Relaxed structures from a DFT study of F on O's site in amorphous In-Ga-Zn oxide (In:Ga:Zn = 2:3:1)

They can include metastable forms and reference structures, such as a clean host or a free molecule. Learned potentials proposed many of the starting structures, and made any amorphous part.

A periodic cell (FGa36In24O101Zn12, charge +1), relaxed in r2SCAN:
174
Lattice="12.983 0 0 0 12.983 0 0 0 12.983" pbc="T T T"
O 0.151 4.272 0.065
Ga 8.954 4.418 0.092
In 2.061 9.764 0.235
Ga 4.873 12.108 0.152
Ga 9.954 8.983 0.535
O 5.363 9.974 0.53
O 6.668 12.279 0.477
In 7.616 1.073 0.795
Ga 6.224 6.238 0.83
Ga 4.955 3.279 0.916
O 0.333 12.578 0.87
Ga 11.963 5.394 0.965
Zn 7.243 10.522 0.998
Zn 1.816 3.518 1.068
O 12.635 7.14 1.118
O 4.301 0.399 1.422
O 11.709 2.241 1.368
O 8.782 3.062 1.354
O 11.284 9.816 1.539
In 2.264 12.903 1.597
O 5.811 4.744 1.784
O 3.106 8.837 1.793
O 9.349 0.226 1.934
O 9.214 8.049 1.929
In 2.112 6.878 1.962
O 6.322 7.622 1.98
Ga 4.912 8.811 1.986
O 0.747 9.988 1.983
Zn 12.206 11.474 2.049
Ga 10.126 1.927 2.104
O 1.688 1.842 2.176
O 1.562 4.906 2.39
Ga 12.339 8.505 2.398
Ga 12.863 1.672 2.647
O 4.249 2.872 2.56
O 6.824 1.673 2.722
O 11.575 5.122 2.743
Ga 5.095 1.115 2.949
O 7.796 10.635 2.897
O 12.288 0.059 3.333
O 3.726 6.59 3.259
Ga 9.085 11.993 3.291
In 7.782 3.427 3.386
O 0.823 7.793 3.429
Ga 9.386 9.112 3.419
O 2.498 11.795 3.424
O 8.416 5.402 3.47
Ga 0.182 4.629 3.565
In 4.629 4.742 3.618
Zn 7.188 6.914 3.587
Ga 1.664 10.1 3.57
O 5.211 9.314 3.745
O 9.719 2.464 3.821
O 5.384 12.225 3.84
O 11.114 8.178 3.92
O 10.221 10.697 3.934
O 0.191 2.891 4.041
In 10.237 6.231 3.961
Ga 6.342 10.708 4.063
Zn 2.254 2.354 4.181
O 3.992 1.195 4.513
O 8.333 8.14 4.656
O 0.264 10.713 4.745
Ga 3.736 12.325 4.702
O 6.224 3.793 4.839
O 8.494 12.912 4.772
O 5.782 6.373 4.949
In 4.157 7.842 4.934
O 2.469 9.172 4.96
O 3.394 3.807 5.134
O 0.515 5.567 5.127
Ga 9.693 1.28 5.217
Ga 1.067 7.412 5.215
Zn 11.537 9.846 5.279
In 12.981 12.789 5.308
O 1.494 1.193 5.657
O 10.833 5.27 5.704
O 6.924 10.625 5.814
O 11.085 0.411 6.026
In 5.114 2.295 6.01
O 2.604 6.821 6.147
O 0.014 8.501 6.317
Ga 7.494 12.315 6.271
O 8.916 2.493 6.359
Ga 2.79 5.002 6.39
Ga 6.281 5.177 6.379
In 7.137 8.428 6.356
O 3.391 11.665 6.375
O 6.442 0.797 6.612
Ga 12.636 4.787 6.577
In 1.558 10.183 6.623
Ga 10.025 3.921 6.662
O 5.055 8.53 6.762
O 10.612 10.568 6.928
O 11.733 3.252 7.065
Ga 1.762 2.124 7.222
O 7.311 6.491 7.24
O 0.415 11.78 7.19
O 1.485 4.003 7.259
O 6.252 3.501 7.443
O 4.392 5.375 7.38
O 3.601 1.676 7.456
Ga 10.541 12.348 7.488
O 8.706 12.676 7.633
Zn 4.559 10.185 7.807
O 12.803 6.099 7.889
Ga 12.241 7.842 7.887
Ga 3.679 12.85 7.857
In 7.821 1.728 8.025
O 10.418 7.901 7.999
O 9.283 4.668 8.089
O 8.005 9.181 8.14
O 2.755 9.301 8.112
Zn 9.069 6.532 8.192
Ga 9.8 9.617 8.26
In 4.052 7.367 8.352
O 5.192 11.927 8.401
O 0.8 1.463 8.626
In 11.76 2.135 8.833
Ga 0.552 12.57 8.849
O 11.562 0.015 8.858
In 5.056 4.153 9.055
O 12.817 9.078 9.118
O 2.479 12.285 9.129
O 9.613 2.108 9.297
O 5.196 9.037 9.424
In 0.654 5.391 9.637
Ga 7.011 9.393 9.641
O 2.33 6.989 9.719
O 6.828 1.129 9.763
Zn 8.896 4.118 9.832
In 1.757 8.993 9.947
O 10.07 10.476 9.863
Ga 6.037 12.479 9.948
O 12.407 3.744 10.045
O 4.948 6.116 9.954
O 6.889 4.167 10.198
O 4.347 2.643 10.308
O 9.093 6.242 10.273
O 7.211 11.097 10.326
O 2.271 4.475 10.543
O 0.384 11.68 10.526
In 6.978 6.203 10.839
In 11.868 9.981 10.822
O 12.316 6.502 10.852
Zn 3.033 11.712 10.869
Zn 6.22 2.434 11.037
Ga 9.759 1.738 11.118
O 7.095 8.286 11.12
Ga 2.831 2.88 11.279
Ga 10.534 6.653 11.344
O 3.22 9.656 11.33
O 4.79 12.435 11.297
O 11.607 1.611 11.416
In 8.976 11.51 11.383
In 3.35 6.004 11.49
O 9.282 3.426 11.598
Ga 12.759 3.087 11.713
In 5.119 8.854 11.678
O 1.323 1.942 11.84
O 0.592 9.241 11.816
O 10.708 8.409 11.931
In 12.886 0.082 11.97
O 8.799 0.498 11.99
F 11.125 11.634 12.093
Zn 0.281 7.36 12.268
O 5.023 6.874 12.529
O 7.599 5.624 12.786
O 2.128 7.001 12.834
O 6.19 2.384 12.913
O 3.441 3.768 12.887
O 10.419 5.583 12.947
O 8.759 10.224 12.937
O 2.921 11.679 12.974

A periodic cell (FGa36In24O101Zn12, charge +1), relaxed in HSE06:
174
Lattice="12.983 0 0 0 12.983 0 0 0 12.983" pbc="T T T"
O 2.947 11.677 0.002
O 0.123 4.242 0.077
Ga 8.942 4.419 0.094
In 2.072 9.782 0.236
Ga 4.88 12.12 0.157
Ga 9.973 9.022 0.534
O 5.385 9.963 0.522
O 6.666 12.285 0.486
In 7.613 1.069 0.792
Ga 6.198 6.224 0.827
O 0.371 12.562 0.832
Ga 4.949 3.252 0.925
Ga 11.952 5.386 0.962
Zn 7.26 10.529 0.987
Zn 1.811 3.522 1.071
O 12.599 7.132 1.114
O 4.303 0.393 1.439
O 11.694 2.211 1.402
O 8.78 3.065 1.358
O 11.315 9.812 1.553
In 2.274 12.904 1.6
O 3.131 8.792 1.721
O 5.785 4.734 1.774
O 9.185 8.101 1.899
O 9.33 0.227 1.954
In 2.127 6.874 1.96
O 6.304 7.592 1.986
Ga 4.923 8.805 1.972
O 0.784 9.986 1.985
Zn 12.248 11.472 2.021
Ga 10.108 1.922 2.12
O 1.686 1.831 2.167
O 1.55 4.917 2.383
Ga 12.331 8.48 2.403
O 4.252 2.865 2.576
O 6.82 1.68 2.707
Ga 12.871 1.669 2.659
O 11.576 5.103 2.739
O 7.764 10.653 2.897
Ga 5.102 1.11 2.961
O 12.34 0.039 3.326
O 3.719 6.574 3.262
Ga 9.063 11.979 3.297
In 7.775 3.427 3.377
O 0.816 7.781 3.414
Ga 9.367 9.086 3.422
O 2.493 11.816 3.436
O 8.426 5.398 3.477
Ga 0.185 4.626 3.56
In 4.634 4.736 3.62
Zn 7.183 6.903 3.598
Ga 1.646 10.135 3.589
O 5.192 9.309 3.732
O 9.69 2.461 3.833
O 11.084 8.136 3.908
O 10.183 10.671 3.939
O 5.374 12.223 3.859
O 0.212 2.893 4.035
In 10.256 6.178 3.975
Ga 6.321 10.7 4.065
Zn 2.275 2.355 4.176
O 4.015 1.201 4.532
O 8.28 8.168 4.655
Ga 3.73 12.339 4.716
O 6.237 3.783 4.825
O 0.246 10.71 4.753
O 8.492 12.909 4.776
O 5.757 6.351 4.943
In 4.143 7.837 4.921
O 2.463 9.188 4.948
O 3.416 3.816 5.143
O 0.464 5.574 5.119
Ga 9.681 1.278 5.225
Ga 1.046 7.4 5.197
Zn 11.514 9.852 5.273
In 0.007 12.786 5.306
O 1.497 1.185 5.644
O 10.819 5.255 5.726
O 6.9 10.637 5.82
O 11.084 0.389 5.992
In 5.129 2.304 6.021
O 2.589 6.813 6.091
O 0.018 8.491 6.316
Ga 7.485 12.321 6.264
O 8.941 2.475 6.401
Ga 2.803 5.011 6.391
Ga 6.282 5.19 6.367
In 7.128 8.444 6.368
O 3.395 11.666 6.383
O 6.466 0.82 6.628
Ga 12.647 4.78 6.59
In 1.553 10.162 6.62
Ga 10.029 3.915 6.697
O 5.049 8.522 6.749
O 10.616 10.562 6.939
O 11.737 3.255 7.084
Ga 1.769 2.122 7.202
O 1.487 3.996 7.219
O 7.322 6.502 7.21
O 0.438 11.772 7.18
O 3.6 1.667 7.442
O 6.219 3.55 7.422
O 4.361 5.419 7.408
Ga 10.55 12.345 7.468
O 8.715 12.662 7.619
Zn 4.551 10.193 7.787
O 12.818 6.093 7.904
Ga 12.25 7.835 7.888
Ga 3.672 12.851 7.863
In 7.86 1.681 8.047
O 10.43 7.903 8.008
O 9.291 4.675 8.112
O 8.012 9.177 8.147
O 2.749 9.302 8.11
Zn 9.067 6.537 8.198
Ga 9.807 9.613 8.269
In 4.069 7.387 8.369
O 5.184 11.937 8.41
O 0.801 1.459 8.597
O 11.571 0.027 8.823
In 11.772 2.133 8.834
Ga 0.558 12.571 8.835
In 5.072 4.196 9.05
O 12.832 9.054 9.133
O 2.48 12.295 9.141
O 9.627 2.102 9.312
O 5.198 9.054 9.414
Ga 7.007 9.406 9.639
In 0.63 5.403 9.668
O 2.344 7.004 9.72
O 6.826 1.137 9.762
Zn 8.887 4.127 9.848
In 1.769 8.993 9.948
O 10.091 10.475 9.865
Ga 6.046 12.483 9.946
O 12.417 3.733 10.043
O 4.958 6.138 9.963
O 6.884 4.191 10.2
O 4.339 2.702 10.288
O 9.083 6.261 10.292
O 7.235 11.111 10.304
O 0.364 11.689 10.508
O 2.242 4.506 10.583
In 11.887 9.982 10.816
In 6.979 6.215 10.857
O 12.304 6.494 10.878
Zn 3.068 11.711 10.866
Zn 6.2 2.455 11.029
Ga 9.77 1.744 11.133
O 7.075 8.295 11.11
Ga 2.829 2.903 11.275
O 3.229 9.655 11.327
O 4.811 12.438 11.302
O 11.613 1.607 11.428
Ga 10.524 6.667 11.364
In 8.994 11.517 11.368
In 3.341 6.038 11.472
O 9.277 3.423 11.607
Ga 12.771 3.078 11.707
In 5.119 8.855 11.684
O 1.327 1.937 11.8
O 0.614 9.252 11.814
O 10.722 8.425 11.936
In 12.897 0.085 11.953
O 8.812 0.493 11.988
F 11.144 11.627 12.092
Zn 0.275 7.379 12.282
O 5.014 6.88 12.522
O 7.578 5.613 12.79
O 2.106 6.952 12.839
O 6.184 2.37 12.911
O 3.436 3.718 12.9
O 8.782 10.256 12.925
O 10.404 5.581 12.952

A periodic cell (FGa36In24O101Zn12, charge -1), relaxed in r2SCAN:
174
Lattice="12.983 0 0 0 12.983 0 0 0 12.983" pbc="T T T"
Ga 8.916 4.29 0.047
O 10.381 5.451 0.004
O 0.119 4.24 0.09
O 8.787 10.276 0.063
O 2.928 11.622 0.065
Ga 4.767 12.204 0.12
In 2.085 9.706 0.218
O 5.384 9.882 0.543
O 6.542 12.285 0.504
Ga 9.882 8.946 0.654
O 0.183 12.541 0.711
In 7.568 1.057 0.844
Ga 6.28 6.248 0.821
Ga 4.998 3.389 0.883
Zn 1.837 3.492 0.996
Ga 11.934 5.324 1.001
Zn 7.182 10.546 1.012
O 12.58 7.092 1.148
O 4.171 0.556 1.307
In 2.101 0.001 1.414
O 11.678 2.287 1.409
O 8.759 3.034 1.396
O 11.226 9.798 1.637
O 5.928 4.757 1.828
O 3.092 8.826 1.832
O 9.344 0.175 1.998
In 2.112 6.852 1.987
O 6.346 7.588 2.019
O 9.167 8.005 2.04
Ga 4.909 8.753 1.988
O 0.717 9.931 1.964
Zn 12.234 11.466 2.034
Ga 10.101 1.873 2.111
O 1.644 1.861 2.216
O 1.596 4.865 2.399
Ga 12.328 8.471 2.426
O 4.205 2.966 2.487
O 6.765 1.69 2.724
Ga 12.826 1.727 2.697
Ga 5.009 1.187 2.836
O 11.591 5.103 2.795
O 7.783 10.625 2.904
O 3.759 6.608 3.25
O 12.317 0.067 3.321
O 2.415 11.86 3.317
Ga 9.079 11.943 3.339
In 7.787 3.434 3.375
O 0.797 7.726 3.441
Ga 9.389 9.071 3.522
Ga 1.661 10.143 3.521
Ga 0.22 4.641 3.59
In 4.65 4.766 3.61
O 8.447 5.393 3.569
Zn 7.221 6.904 3.616
O 5.319 12.211 3.64
O 5.216 9.293 3.744
O 9.705 2.432 3.829
In 10.278 6.183 4.044
O 11.118 8.142 3.982
Ga 6.295 10.738 4.025
O 0.172 2.912 4.105
O 10.173 10.658 4.072
Zn 2.256 2.375 4.174
O 4.012 1.231 4.45
Ga 3.707 12.354 4.546
O 8.313 8.126 4.736
O 0.252 10.703 4.711
O 6.236 3.81 4.806
O 8.448 12.91 4.771
In 4.147 7.86 4.942
O 2.461 9.194 4.906
O 5.785 6.388 4.988
O 3.402 3.844 5.11
Ga 9.683 1.241 5.22
O 0.507 5.574 5.165
Ga 1.039 7.421 5.234
In 0.03 12.786 5.295
Zn 11.567 9.845 5.353
O 1.528 1.2 5.65
O 10.872 5.198 5.768
O 6.866 10.654 5.774
In 5.183 2.323 5.949
O 11.091 0.361 5.99
O 2.595 6.845 6.125
O 3.49 11.681 6.226
Ga 7.483 12.3 6.285
O 8.941 2.451 6.379
Ga 2.8 5.029 6.38
Ga 6.271 5.217 6.428
O 0.039 8.508 6.38
In 7.056 8.451 6.368
O 6.459 0.811 6.634
Ga 12.671 4.761 6.632
In 1.664 10.213 6.587
Ga 10.063 3.853 6.743
O 4.988 8.547 6.788
O 10.686 10.566 7.037
O 0.531 11.792 7.143
Ga 1.849 2.132 7.205
O 11.771 3.245 7.199
O 1.512 4 7.228
O 7.257 6.54 7.316
O 3.7 1.712 7.374
O 6.224 3.553 7.419
O 4.356 5.417 7.414
Ga 10.607 12.365 7.529
O 8.754 12.662 7.586
Ga 3.868 12.867 7.671
Ga 12.226 7.817 7.932
O 10.387 7.856 7.863
Zn 4.559 10.179 7.937
O 12.808 6.069 7.97
In 7.897 1.665 8.067
O 9.161 4.639 8.051
O 7.945 9.271 8.073
Zn 9.062 6.5 8.163
O 2.733 9.317 8.155
Ga 9.772 9.56 8.251
O 5.345 11.913 8.314
In 4.017 7.383 8.42
O 11.821 0.006 8.744
O 0.978 1.521 8.674
Ga 0.79 12.614 8.804
O 2.692 12.264 8.899
In 11.89 2.097 8.955
In 5.03 4.157 9.059
O 12.673 9.032 9.237
O 9.687 2.176 9.263
O 5.253 9.009 9.439
In 0.644 5.35 9.747
Ga 7.102 9.38 9.676
O 6.88 1.072 9.806
Zn 8.936 4.054 9.835
O 2.3 7.048 9.785
O 4.96 6.119 9.982
In 1.67 9.065 9.985
O 9.723 10.013 10.01
Ga 5.96 12.47 9.969
F 9.767 12.753 10.08
O 12.522 3.634 10.227
O 6.899 4.148 10.165
O 4.401 2.621 10.314
O 9.124 6.165 10.265
O 2.411 4.505 10.411
O 7.03 11.045 10.498
O 0.872 11.848 10.54
In 6.999 6.175 10.802
O 12.278 6.471 10.905
Zn 2.84 11.866 10.85
Zn 6.278 2.438 11.035
In 11.611 9.788 10.985
Ga 9.749 1.532 11.062
O 7.133 8.241 11.127
Ga 2.917 2.97 11.299
O 3.218 9.628 11.337
O 4.648 12.519 11.258
O 11.65 1.415 11.422
Ga 10.501 6.53 11.422
In 8.854 11.5 11.421
In 3.379 6.024 11.534
O 9.252 3.267 11.584
In 5.141 8.873 11.661
In 12.258 12.366 11.837
Ga 12.806 2.841 11.888
O 0.552 9.207 11.853
O 10.628 8.236 12.119
O 8.793 0.498 12.235
O 1.559 2.121 12.167
Zn 0.264 7.329 12.316
O 5.039 6.906 12.577
O 7.604 5.565 12.749
O 3.558 4.017 12.838
O 6.201 2.425 12.915
O 2.112 6.987 12.872

A periodic cell (FGa36In24O101Zn12, charge -1), relaxed in HSE06:
174
Lattice="12.983 0 0 0 12.983 0 0 0 12.983" pbc="T T T"
O 10.39 5.44 0.007
O 0.116 4.196 0.105
Ga 8.925 4.287 0.051
O 8.822 10.333 0.057
O 2.959 11.632 0.073
Ga 4.755 12.296 0.084
In 2.114 9.726 0.231
O 5.444 9.788 0.547
O 6.519 12.276 0.458
Ga 9.896 8.991 0.648
O 0.216 12.523 0.698
In 7.565 1.032 0.817
Ga 6.281 6.207 0.834
Ga 4.992 3.348 0.877
Zn 1.853 3.491 1
Ga 11.945 5.303 0.996
Zn 7.189 10.547 0.986
O 12.56 7.073 1.146
O 4.157 0.583 1.31
O 11.656 2.258 1.439
O 8.757 3.027 1.389
In 2.107 12.975 1.43
O 11.263 9.787 1.642
O 5.926 4.708 1.811
O 3.127 8.766 1.773
O 9.332 0.165 2.013
In 2.139 6.841 1.997
O 9.123 8.064 1.998
Ga 4.936 8.705 1.987
O 0.757 9.926 1.966
Zn 12.263 11.458 2.023
Ga 10.078 1.859 2.127
O 6.328 7.503 2.067
O 1.638 1.853 2.199
O 1.589 4.871 2.399
Ga 12.327 8.442 2.419
O 4.182 2.957 2.479
O 6.762 1.657 2.667
Ga 12.831 1.718 2.697
Ga 5.011 1.19 2.844
O 11.603 5.068 2.787
O 7.736 10.654 2.891
O 12.354 0.054 3.317
In 7.766 3.418 3.335
O 3.77 6.579 3.263
O 2.397 11.883 3.336
Ga 9.052 11.921 3.338
O 0.799 7.726 3.43
Ga 9.368 9.026 3.524
Ga 1.639 10.17 3.544
Ga 0.228 4.625 3.589
In 4.659 4.734 3.611
O 8.463 5.374 3.56
O 5.285 12.207 3.642
Zn 7.216 6.861 3.668
O 5.208 9.272 3.738
O 9.671 2.427 3.838
In 10.299 6.11 4.044
O 11.085 8.08 3.954
Ga 6.261 10.735 4.008
O 0.192 2.901 4.099
O 10.13 10.616 4.065
Zn 2.281 2.379 4.162
O 4.037 1.241 4.464
Ga 3.692 12.376 4.561
O 6.217 3.712 4.696
O 8.256 8.149 4.747
O 0.225 10.701 4.715
O 8.462 12.904 4.775
In 4.125 7.858 4.935
O 2.46 9.226 4.904
O 5.756 6.343 5.017
O 3.401 3.866 5.119
Ga 9.686 1.239 5.223
O 0.441 5.579 5.158
Ga 0.996 7.404 5.219
Zn 11.541 9.848 5.338
In 0.05 12.787 5.285
O 1.544 1.191 5.635
O 10.847 5.186 5.794
O 6.833 10.684 5.762
O 11.104 0.34 5.957
In 5.234 2.338 5.954
O 2.563 6.845 6.056
O 3.489 11.687 6.233
Ga 7.485 12.312 6.271
O 8.988 2.404 6.446
Ga 2.795 5.051 6.375
O 0.025 8.498 6.377
In 7.044 8.528 6.386
Ga 6.193 5.356 6.534
Ga 12.661 4.767 6.649
In 1.642 10.19 6.59
O 6.525 0.85 6.675
Ga 10.047 3.854 6.785
O 4.972 8.556 6.773
O 10.713 10.544 7.046
O 0.541 11.787 7.131
Ga 1.868 2.144 7.174
O 11.761 3.266 7.231
O 1.508 4.004 7.195
O 3.716 1.716 7.345
O 6.132 3.687 7.364
O 7.224 6.645 7.38
O 4.287 5.511 7.467
Ga 10.654 12.342 7.496
O 8.79 12.592 7.569
Ga 3.86 12.883 7.664
Ga 12.227 7.824 7.945
O 10.389 7.865 7.9
Zn 4.528 10.204 7.906
O 12.814 6.074 7.988
In 8.018 1.537 8.126
O 9.116 4.66 8.053
O 7.947 9.332 8.08
Zn 9.047 6.52 8.197
O 2.71 9.321 8.163
Ga 9.776 9.572 8.268
O 5.335 11.932 8.308
In 4.017 7.432 8.465
O 0.987 1.523 8.63
O 11.833 0.021 8.718
Ga 0.8 12.623 8.786
O 2.693 12.273 8.886
In 11.915 2.097 8.95
In 5.018 4.208 9.065
O 9.724 2.192 9.291
O 12.692 9.018 9.261
O 5.227 9.045 9.434
Ga 7.064 9.406 9.662
O 6.896 1.067 9.811
Zn 8.919 4.062 9.841
In 0.633 5.359 9.769
O 2.314 7.064 9.809
O 4.967 6.144 10.002
In 1.682 9.06 10.009
O 9.764 10.042 10.015
Ga 5.955 12.479 9.958
F 9.773 12.78 10.073
O 12.545 3.622 10.222
O 6.885 4.173 10.158
O 4.397 2.662 10.28
O 9.125 6.168 10.294
O 2.401 4.526 10.417
O 7.039 11.067 10.482
O 0.88 11.885 10.531
In 7 6.181 10.827
Zn 2.833 11.904 10.84
O 12.282 6.458 10.936
Zn 6.268 2.458 11.011
In 11.633 9.792 10.998
Ga 9.783 1.546 11.094
O 7.111 8.247 11.09
O 4.632 12.577 11.23
Ga 2.92 2.984 11.281
O 11.67 1.407 11.438
Ga 10.504 6.541 11.445
O 3.232 9.607 11.357
In 8.867 11.509 11.393
In 3.384 6.019 11.543
O 9.242 3.266 11.589
In 5.14 8.841 11.678
In 12.281 12.362 11.839
Ga 12.836 2.826 11.874
O 0.583 9.209 11.871
O 1.577 2.106 12.123
O 10.632 8.253 12.119
O 8.82 0.491 12.238
Zn 0.283 7.334 12.334
O 5.063 6.871 12.572
O 3.563 3.991 12.829
O 7.612 5.557 12.755
O 6.181 2.384 12.892
O 2.107 6.905 12.889
